Relaxed structures: P63/mmc PtSn(10-11) on Pm-3m MgPd(100)

3 cells of PtSn(10-11) on 8 of MgPd(100), with [01-1-1] along [011]; the film is strained by +1.5% and −3.8% in the plane and +1.5% along its normal. The learned potential PET-MAD placed the film on the substrate, for up to three pairs of terminations. DFT then relaxed up to 6 Å on each side of the interface, with the rest of the substrate held and the rest of the film rigid, and the same atoms of each slab alone.

The interface (32 Mg, 32 Pd, 24 Pt and 24 Sn atoms), relaxed in r2SCAN+rVV10:
112
Lattice="6.2844 6.2844 0 -6.2844 6.2844 0 0 0 35.84" pbc="T T F"
Mg -0.002 0.003 6.595
Mg -3.144 3.145 6.595
Mg -0.002 3.145 6.595
Mg 3.14 3.145 6.595
Mg -3.144 6.287 6.595
Mg -0.002 6.287 6.595
Mg 3.14 6.287 6.595
Mg -0.002 9.429 6.595
Pd -1.57 1.573 8.059
Pd 1.572 1.572 8.059
Pd -4.712 4.715 8.059
Pd -1.57 4.715 8.059
Pd 1.572 4.715 8.059
Pd 4.714 4.715 8.059
Pd -1.57 7.857 8.059
Pd 1.572 7.857 8.059
Mg 0.002 0.001 9.671
Mg -3.14 3.143 9.671
Mg 0.002 3.143 9.671
Mg 3.144 3.143 9.671
Mg -3.141 6.285 9.671
Mg 0.002 6.285 9.671
Mg 3.144 6.285 9.671
Mg 0.002 9.428 9.671
Pd -1.57 1.571 11.226
Pd 1.572 1.571 11.226
Pd -4.712 4.714 11.226
Pd -1.57 4.714 11.226
Pd 1.572 4.714 11.226
Pd 4.715 4.714 11.226
Pd -1.57 7.856 11.226
Pd 1.572 7.856 11.226
Mg -0.002 3.142 12.77
Mg 3.143 3.202 12.758
Mg -6.245 6.284 12.763
Mg -3.15 6.284 12.753
Mg -0.036 6.285 12.77
Mg 3.133 6.285 12.76
Mg -0.003 9.426 12.77
Mg 3.143 9.365 12.757
Pd -4.601 4.642 14.337
Pd -1.678 4.675 14.326
Pd -4.602 7.923 14.338
Pd -1.679 7.891 14.328
Pd 1.562 4.795 14.38
Pd 4.706 4.801 14.35
Pd 1.562 7.774 14.381
Pd 4.707 7.767 14.351
Mg -0.009 9.411 15.749
Mg -0.007 3.157 15.75
Mg -5.985 6.281 15.766
Mg -0.264 6.282 15.824
Mg 3.132 3.315 15.99
Mg 3.134 9.255 15.992
Mg -3.128 6.278 16.1
Mg 3.086 6.285 16.227
Pd -1.136 1.433 17.256
Pd -1.14 11.131 17.257
Pd 1.088 4.822 17.379
Pd 1.083 7.747 17.379
Pd 1.586 1.836 17.481
Pd 1.581 10.722 17.487
Pd -1.599 4.327 17.57
Pd -1.608 8.224 17.554
Pt 3.16 4.006 18.727
Pt 3.16 8.543 18.727
Pt -3.107 6.277 18.755
Sn -0.683 6.278 19.563
Sn -0.784 2.138 19.841
Sn -0.784 10.414 19.839
Pt -5.499 6.276 19.949
Pt 0.881 4.217 20.126
Sn 2.659 6.275 20.105
Pt 0.883 8.337 20.127
Sn -3.787 4.231 20.337
Sn -3.789 8.321 20.338
Pt -1.389 4.215 21.548
Pt -1.389 8.337 21.547
Pt 4.9 6.276 21.56
Sn 0.965 4.185 22.843
Sn -5.328 6.276 22.8
Sn 0.964 8.367 22.844
Pt 2.66 6.276 23.032
Pt -3.618 4.196 23.078
Pt -3.618 8.357 23.078
Sn -1.929 2.096 23.231
Sn -1.909 6.276 23.234
Sn -1.929 10.456 23.231
Pt 0.411 2.087 24.532
Pt 0.411 6.276 24.532
Pt 0.411 10.466 24.532
Sn -3.548 4.181 25.829
Sn 2.737 6.276 25.829
Sn -3.548 8.37 25.829
Pt -1.843 2.086 26.011
Pt -1.843 6.276 26.011
Pt -1.843 10.465 26.011
Sn -0.116 4.182 26.248
Sn 6.168 6.277 26.248
Sn -0.116 8.372 26.248
Pt 2.247 4.177 27.595
Pt -4.037 6.272 27.595
Pt 2.247 8.366 27.595
Sn -1.697 2.085 28.839
Sn -1.697 6.275 28.839
Sn -1.697 10.464 28.839
Pt -0.134 4.177 28.94
Pt 6.151 6.272 28.94
Pt -0.134 8.367 28.94
Sn 1.648 2.084 29.263
Sn 1.648 6.274 29.263
Sn 1.648 10.463 29.263

The strained slab of P63/mmc PtSn(10-11) alone (24 Pt and 24 Sn atoms), relaxed in r2SCAN+rVV10:
48
Lattice="6.2844 6.2844 0 -6.2844 6.2844 0 0 0 24" pbc="T T F"
Pt 3.18 4.18 6.776
Pt -3.104 6.274 6.776
Pt 3.18 8.369 6.776
Sn -0.793 2.084 7.849
Sn -0.792 6.274 7.848
Sn -0.792 10.464 7.848
Pt 0.866 4.179 8.085
Pt -5.418 6.274 8.085
Pt 0.866 8.369 8.086
Sn -3.707 4.179 8.234
Sn 2.577 6.274 8.233
Sn -3.707 8.369 8.233
Pt -1.37 4.179 9.577
Pt 4.914 6.274 9.577
Pt -1.37 8.369 9.577
Sn 0.964 4.177 10.846
Sn -5.32 6.272 10.846
Sn 0.964 8.367 10.846
Pt -3.635 4.178 11.015
Pt 2.649 6.273 11.015
Pt -3.635 8.367 11.015
Sn -1.94 2.084 11.246
Sn -1.94 6.273 11.246
Sn -1.94 10.463 11.246
Pt 0.416 2.082 12.535
Pt 0.416 6.271 12.535
Pt 0.416 10.461 12.535
Sn -3.543 4.176 13.832
Sn 2.742 6.271 13.832
Sn -3.543 8.366 13.832
Pt -1.838 2.081 14.015
Pt -1.838 6.271 14.015
Pt -1.838 10.46 14.015
Sn -0.111 4.177 14.252
Sn 6.173 6.272 14.252
Sn -0.111 8.367 14.252
Pt 2.252 4.172 15.598
Pt -4.032 6.267 15.598
Pt 2.252 8.361 15.598
Sn -1.692 2.08 16.842
Sn -1.692 6.27 16.842
Sn -1.692 10.459 16.842
Pt -0.129 4.172 16.944
Pt 6.155 6.267 16.944
Pt -0.129 8.362 16.944
Sn 1.652 2.079 17.266
Sn 1.652 6.269 17.266
Sn 1.652 10.458 17.266

The interface (32 Mg, 32 Pd, 24 Pt and 24 Sn atoms), relaxed in r2SCAN+rVV10:
112
Lattice="6.2844 6.2844 0 -6.2844 6.2844 0 0 0 36" pbc="T T F"
Pd 1.57 1.571 6.562
Pd -1.573 4.713 6.562
Pd 1.57 4.713 6.562
Pd 4.712 4.713 6.562
Pd -1.573 7.855 6.562
Pd 1.57 7.855 6.562
Pd 4.712 7.855 6.562
Pd 1.57 10.997 6.562
Mg -0.001 3.142 7.956
Mg 3.141 3.142 7.956
Mg -3.143 6.284 7.956
Mg -0.001 6.284 7.956
Mg 3.141 6.284 7.956
Mg 6.283 6.284 7.956
Mg -0.001 9.426 7.956
Mg 3.141 9.426 7.956
Pd -1.57 1.572 9.563
Pd 1.572 1.572 9.563
Pd -4.713 4.714 9.563
Pd -1.57 4.714 9.563
Pd 1.572 4.714 9.563
Pd 4.714 4.714 9.563
Pd -1.57 7.856 9.563
Pd 1.572 7.857 9.563
Mg -0.001 0 11.094
Mg -3.144 3.142 11.094
Mg -0.001 3.142 11.094
Mg 3.141 3.142 11.094
Mg -3.144 6.285 11.094
Mg -0.001 6.285 11.094
Mg 3.141 6.285 11.094
Mg -0.001 9.427 11.094
Pd -1.565 1.571 12.634
Pd -4.713 4.712 12.639
Pd 1.572 4.714 12.639
Pd -4.688 7.855 12.642
Pd 1.551 7.856 12.642
Pd -1.562 4.697 12.659
Pd 4.723 4.729 12.659
Pd -1.552 7.856 12.665
Mg 0.021 3.123 14.207
Mg -6.264 6.302 14.209
Mg -3.088 6.274 14.22
Mg -0.017 6.269 14.242
Mg 3.142 6.3 14.197
Mg -3.087 9.436 14.22
Mg -0.017 9.442 14.243
Mg 3.141 9.411 14.196
Pd -4.664 4.707 15.728
Pd 1.623 4.716 15.726
Pd -4.586 7.856 15.749
Pd -1.582 4.649 15.801
Pd 4.703 4.775 15.806
Pd 1.53 7.856 15.778
Pd 4.67 7.855 15.76
Pd -1.541 7.856 15.859
Mg 0.121 3.043 17.213
Mg -6.164 6.384 17.219
Mg 0.022 6.15 17.44
Mg 3.014 6.338 17.377
Mg 3.014 9.367 17.38
Mg 0.017 9.561 17.45
Mg 3.132 3.204 17.483
Mg -3.154 6.223 17.474
Pt -1.513 4.314 18.72
Pt 4.771 5.126 18.739
Pt -1.488 7.847 18.807
Pt -4.139 7.846 19.572
Sn 0.833 7.842 20.015
Sn 0.662 3.723 20.056
Sn -5.6 5.67 20.053
Pt 2.466 5.732 20.129
Pt 2.483 9.939 20.132
Sn 4.161 7.829 20.309
Sn -2.365 5.963 20.594
Sn -2.364 9.727 20.591
Pt 0.213 1.553 21.632
Pt 0.203 5.784 21.711
Pt 0.206 9.899 21.71
Sn 2.563 5.749 22.967
Sn -3.817 7.84 23.021
Sn 2.564 9.929 22.968
Pt -2.038 5.783 23.241
Pt 4.255 7.838 23.176
Pt -2.037 9.896 23.24
Sn -0.34 3.657 23.393
Sn -0.318 7.84 23.423
Sn -0.34 12.022 23.394
Pt 2.011 3.65 24.7
Pt -4.273 5.745 24.7
Pt 2.011 7.84 24.7
Sn -1.947 5.744 25.998
Sn 4.338 7.839 25.998
Sn -1.947 9.934 25.998
Pt -0.242 3.649 26.18
Pt -0.242 7.839 26.18
Pt -0.242 12.028 26.18
Sn 1.485 1.556 26.417
Sn 1.485 5.745 26.417
Sn 1.485 9.935 26.417
Pt -2.437 3.645 27.764
Pt 3.848 5.74 27.764
Pt -2.437 7.835 27.764
Sn -0.096 3.648 29.008
Sn -0.096 7.838 29.008
Sn -0.096 12.028 29.008
Pt 1.467 1.551 29.109
Pt 1.467 5.74 29.109
Pt 1.467 9.93 29.109
Sn 3.248 3.647 29.432
Sn -3.036 5.742 29.432
Sn 3.248 7.837 29.432

The interface (32 Mg, 32 Pd, 24 Pt and 24 Sn atoms), relaxed in r2SCAN+rVV10:
112
Lattice="6.2844 6.2844 0 -6.2844 6.2844 0 0 0 38.4" pbc="T T F"
Mg -0.002 0.003 7.587
Mg -3.144 3.145 7.587
Mg -0.002 3.145 7.587
Mg 3.14 3.145 7.587
Mg -3.144 6.287 7.587
Mg -0.002 6.287 7.587
Mg 3.14 6.287 7.587
Mg -0.002 9.429 7.587
Pd -1.57 1.573 9.051
Pd 1.572 1.572 9.051
Pd -4.712 4.715 9.051
Pd -1.57 4.715 9.051
Pd 1.572 4.715 9.051
Pd 4.714 4.715 9.051
Pd -1.57 7.857 9.051
Pd 1.572 7.857 9.051
Mg 0.002 0.001 10.663
Mg -3.14 3.143 10.663
Mg 0.002 3.143 10.663
Mg 3.144 3.143 10.663
Mg -3.141 6.285 10.663
Mg 0.002 6.285 10.663
Mg 3.144 6.285 10.663
Mg 0.002 9.428 10.663
Pd -1.57 1.571 12.219
Pd 1.572 1.571 12.219
Pd -4.712 4.714 12.219
Pd -1.57 4.714 12.219
Pd 1.572 4.714 12.219
Pd 4.715 4.714 12.219
Pd -1.57 7.856 12.219
Pd 1.572 7.856 12.219
Mg -3.142 6.284 13.716
Mg 3.17 6.284 13.739
Mg -0.003 3.146 13.755
Mg 3.151 3.162 13.77
Mg -0.004 6.284 13.771
Mg 6.274 6.284 13.774
Mg -0.003 9.422 13.755
Mg 3.151 9.406 13.77
Pd 1.588 1.59 15.293
Pd -1.588 4.713 15.3
Pd 1.641 4.803 15.348
Pd 1.642 7.764 15.348
Pd -1.589 7.854 15.3
Pd 1.588 10.976 15.293
Pd 4.662 4.755 15.399
Pd 4.662 7.812 15.399
Mg 0.047 3.176 16.73
Mg -3.169 6.282 16.742
Mg 0.047 9.389 16.73
Mg -6.261 6.283 16.894
Mg 3.062 3.255 17.005
Mg 0.109 6.283 16.996
Mg 3.062 9.311 17.006
Mg 3.141 6.283 17.387
Pd -1.644 4.736 18.167
Pd -1.645 7.83 18.167
Pd -1.249 1.759 18.426
Pd -4.623 4.811 18.412
Pd -4.622 7.753 18.413
Pd -1.25 10.806 18.424
Pd 1.041 4.27 18.899
Pd 1.041 8.29 18.898
Sn -3.017 6.279 20.166
Sn 3.232 4.154 20.343
Sn 3.231 8.403 20.344
Sn 0.437 6.279 20.587
Pt 5.047 6.279 20.617
Sn 0.393 2.096 20.691
Pt -1.2 4.198 20.723
Pt -1.2 8.36 20.724
Sn 0.392 10.462 20.69
Pt -3.561 4.228 21.993
Pt 2.707 6.278 22.019
Pt -3.561 8.329 21.994
Sn 5.085 6.278 23.301
Sn -1.217 4.185 23.377
Sn -1.216 8.371 23.377
Pt 0.499 2.091 23.528
Pt 0.492 6.278 23.538
Pt 0.499 10.465 23.527
Sn 2.193 4.176 23.703
Sn -4.094 6.278 23.716
Sn 2.193 8.381 23.703
Pt -1.751 2.073 25.021
Pt -1.75 6.277 25.04
Pt -1.751 10.482 25.021
Sn 0.589 2.088 26.311
Sn 0.589 6.278 26.311
Sn 0.589 10.467 26.311
Pt 2.286 4.183 26.51
Pt -3.998 6.277 26.51
Pt 2.286 8.372 26.51
Sn -2.296 4.183 26.72
Sn 3.988 6.278 26.72
Sn -2.296 8.373 26.72
Pt 0.049 4.18 28.013
Pt -6.235 6.275 28.013
Pt 0.049 8.369 28.013
Sn 2.371 4.181 29.34
Sn -3.914 6.275 29.34
Sn 2.371 8.37 29.34
Pt -2.208 4.179 29.456
Pt 4.076 6.274 29.456
Pt -2.208 8.369 29.456
Sn -0.558 2.086 29.831
Sn -0.558 6.276 29.831
Sn -0.558 10.466 29.831
Pt 1.784 2.085 30.828
Pt 1.784 6.274 30.828
Pt 1.784 10.464 30.828

The strained slab of P63/mmc PtSn(10-11) alone (24 Pt and 24 Sn atoms), relaxed in r2SCAN+rVV10:
48
Lattice="6.2844 6.2844 0 -6.2844 6.2844 0 0 0 24" pbc="T T F"
Sn 3.369 4.181 6.74
Sn -2.916 6.275 6.74
Sn 3.369 8.37 6.74
Sn 0.44 2.086 7.127
Pt -1.131 4.181 7.095
Sn 0.44 6.276 7.127
Pt 5.153 6.276 7.095
Pt -1.131 8.37 7.095
Sn 0.44 10.465 7.127
Pt -3.513 4.18 8.413
Pt 2.771 6.275 8.413
Pt -3.513 8.37 8.413
Sn -1.172 4.18 9.774
Sn 5.112 6.275 9.774
Sn -1.172 8.37 9.774
Pt 0.552 2.085 9.963
Pt 0.552 6.275 9.963
Pt 0.552 10.465 9.963
Sn 2.25 4.18 10.144
Sn -4.034 6.275 10.144
Sn 2.25 8.37 10.144
Pt -1.684 2.085 11.48
Pt -1.684 6.275 11.48
Pt -1.684 10.464 11.48
Sn 0.651 2.085 12.754
Sn 0.651 6.275 12.754
Sn 0.651 10.464 12.754
Pt 2.348 4.18 12.953
Pt -3.937 6.275 12.953
Pt 2.348 8.37 12.953
Sn -2.234 4.18 13.163
Sn 4.05 6.275 13.163
Sn -2.234 8.37 13.163
Pt 0.111 4.177 14.455
Pt -6.173 6.272 14.455
Pt 0.111 8.367 14.455
Sn 2.433 4.178 15.782
Sn -3.852 6.273 15.782
Sn 2.433 8.367 15.782
Pt -2.146 4.176 15.899
Pt 4.138 6.271 15.899
Pt -2.146 8.366 15.899
Sn -0.496 2.083 16.273
Sn -0.496 6.273 16.273
Sn -0.496 10.463 16.273
Pt 1.846 2.082 17.271
Pt 1.846 6.272 17.271
Pt 1.846 10.461 17.271
